Relaxed surfaces of Cr (Im-3m)

Miller indices refer to the conventional cell with roughly a = 2.9 Å. A slab's termination, or an adsorbate's site, needn't be the most stable one. Unless it was free, the lattice is the bulk crystal's, which may come from another functional.

A (110) slab (Cr10), relaxed in r2SCAN:
10
Lattice="2.9614 0 0 0 4.1881 0 0 0 22.6562" pbc="T T F"
Cr 0 0 7.14
Cr 1.481 2.094 7.14
Cr 1.481 0 9.232
Cr 0 2.094 9.232
Cr 0 0 11.328
Cr 1.481 2.094 11.328
Cr 1.481 0 13.425
Cr 0 2.094 13.425
Cr 0 0 15.516
Cr 1.481 2.094 15.516

A (110) slab with H added as an adsorbate (Cr40H, net moment 0.1 μB), relaxed in r2SCAN with the first 24 atoms held:
41
Lattice="5.9229 4.1881 0 -5.9229 4.1881 0 0 0 22.6562" pbc="T T F"
Cr 0 0 5.89
Cr -1.481 2.094 5.89
Cr 1.481 2.094 5.89
Cr -2.961 4.188 5.89
Cr 0 4.188 5.89
Cr 2.961 4.188 5.89
Cr -1.481 6.282 5.89
Cr 1.481 6.282 5.89
Cr -2.961 2.094 7.982
Cr 0 2.094 7.982
Cr 2.961 2.094 7.982
Cr -4.442 4.188 7.982
Cr -1.481 4.188 7.982
Cr 1.481 4.188 7.982
Cr 4.442 4.188 7.982
Cr 0 6.282 7.982
Cr 0 0 10.078
Cr -1.481 2.094 10.078
Cr 1.481 2.094 10.078
Cr -2.961 4.188 10.078
Cr 0 4.188 10.078
Cr 2.961 4.188 10.078
Cr -1.481 6.282 10.078
Cr 1.481 6.282 10.078
Cr -2.962 2.097 12.179
Cr -0.002 2.094 12.18
Cr -4.442 4.19 12.173
Cr -1.48 4.192 12.182
Cr 1.481 4.197 12.172
Cr 4.442 4.192 12.182
Cr -2.96 6.282 12.18
Cr 0 6.285 12.179
Cr -1.471 2.085 14.271
Cr 1.481 2.117 14.26
Cr -5.884 4.177 14.301
Cr -3 4.177 14.301
Cr 0.001 4.199 14.259
Cr 2.96 4.199 14.259
Cr -1.491 6.274 14.271
Cr 1.481 6.263 14.254
H -4.442 3.515 15.366

A (110) slab with H added as an adsorbate (Cr40H, net moment 0.1 μB), relaxed in r2SCAN with the first 24 atoms held:
41
Lattice="5.9229 4.1881 0 -5.9229 4.1881 0 0 0 22.6562" pbc="T T F"
Cr 0 0 5.89
Cr -1.481 2.094 5.89
Cr 1.481 2.094 5.89
Cr -2.961 4.188 5.89
Cr 0 4.188 5.89
Cr 2.961 4.188 5.89
Cr -1.481 6.282 5.89
Cr 1.481 6.282 5.89
Cr -2.961 2.094 7.982
Cr 0 2.094 7.982
Cr 2.961 2.094 7.982
Cr -4.442 4.188 7.982
Cr -1.481 4.188 7.982
Cr 1.481 4.188 7.982
Cr 4.442 4.188 7.982
Cr 0 6.282 7.982
Cr 0 0 10.078
Cr -1.481 2.094 10.078
Cr 1.481 2.094 10.078
Cr -2.961 4.188 10.078
Cr 0 4.188 10.078
Cr 2.961 4.188 10.078
Cr -1.481 6.282 10.078
Cr 1.481 6.282 10.078
Cr 0 2.095 12.177
Cr 2.961 2.095 12.177
Cr -4.442 4.188 12.162
Cr -1.474 4.188 12.172
Cr 1.481 4.188 12.193
Cr 4.435 4.188 12.172
Cr 0 6.281 12.177
Cr 2.961 6.281 12.177
Cr -1.481 2.094 14.273
Cr 1.481 2.07 14.296
Cr -2.955 4.188 14.25
Cr 0.007 4.188 14.265
Cr 2.954 4.188 14.265
Cr 5.916 4.188 14.25
Cr -1.481 6.282 14.273
Cr 1.481 6.307 14.296
H -4.442 4.188 15.339

A (110) slab with N added as an adsorbate (Cr40N, net moment 0.7 μB), relaxed in r2SCAN with the first 24 atoms held:
41
Lattice="5.9229 4.1881 0 -5.9229 4.1881 0 0 0 22.6562" pbc="T T F"
Cr 0 0 5.89
Cr -1.481 2.094 5.89
Cr 1.481 2.094 5.89
Cr -2.961 4.188 5.89
Cr 0 4.188 5.89
Cr 2.961 4.188 5.89
Cr -1.481 6.282 5.89
Cr 1.481 6.282 5.89
Cr -2.961 2.094 7.982
Cr 0 2.094 7.982
Cr 2.961 2.094 7.982
Cr -4.442 4.188 7.982
Cr -1.481 4.188 7.982
Cr 1.481 4.188 7.982
Cr 4.442 4.188 7.982
Cr 0 6.282 7.982
Cr 0 0 10.078
Cr -1.481 2.094 10.078
Cr 1.481 2.094 10.078
Cr -2.961 4.188 10.078
Cr 0 4.188 10.078
Cr 2.961 4.188 10.078
Cr -1.481 6.282 10.078
Cr 1.481 6.282 10.078
Cr -2.961 2.094 12.127
Cr 0.021 2.094 12.158
Cr 2.961 2.094 12.217
Cr -4.448 4.179 12.186
Cr -1.475 4.179 12.186
Cr 1.474 4.198 12.186
Cr 4.448 4.198 12.186
Cr -0.021 6.282 12.158
Cr -1.444 2.094 14.23
Cr 1.444 6.283 14.23
Cr 0 0.001 14.26
Cr 1.508 2.095 14.26
Cr -2.961 4.124 14.33
Cr 0 4.189 14.26
Cr 2.961 4.254 14.328
Cr -1.508 6.283 14.26
N -2.961 2.095 15.218

A (110) slab (Cr40), relaxed in r2SCAN with the first 24 atoms held:
40
Lattice="5.9229 4.1881 0 -5.9229 4.1881 0 0 0 22.6562" pbc="T T F"
Cr 0 0 5.89
Cr -1.481 2.094 5.89
Cr 1.481 2.094 5.89
Cr -2.961 4.188 5.89
Cr 0 4.188 5.89
Cr 2.961 4.188 5.89
Cr -1.481 6.282 5.89
Cr 1.481 6.282 5.89
Cr -2.961 2.094 7.982
Cr 0 2.094 7.982
Cr 2.961 2.094 7.982
Cr -4.442 4.188 7.982
Cr -1.481 4.188 7.982
Cr 1.481 4.188 7.982
Cr 4.442 4.188 7.982
Cr 0 6.282 7.982
Cr 0 0 10.078
Cr -1.481 2.094 10.078
Cr 1.481 2.094 10.078
Cr -2.961 4.188 10.078
Cr 0 4.188 10.078
Cr 2.961 4.188 10.078
Cr -1.481 6.282 10.078
Cr 1.481 6.282 10.078
Cr -2.961 2.094 12.173
Cr 0.002 2.094 12.174
Cr 2.961 2.094 12.177
Cr -4.442 4.188 12.176
Cr -1.481 4.188 12.176
Cr 1.481 4.189 12.176
Cr 4.442 4.189 12.176
Cr -0.002 6.282 12.174
Cr 0 0.001 14.265
Cr -1.479 2.094 14.261
Cr 1.483 2.095 14.268
Cr -2.961 4.184 14.269
Cr 0 4.189 14.265
Cr 2.961 4.194 14.267
Cr -1.483 6.283 14.268
Cr 1.479 6.283 14.261
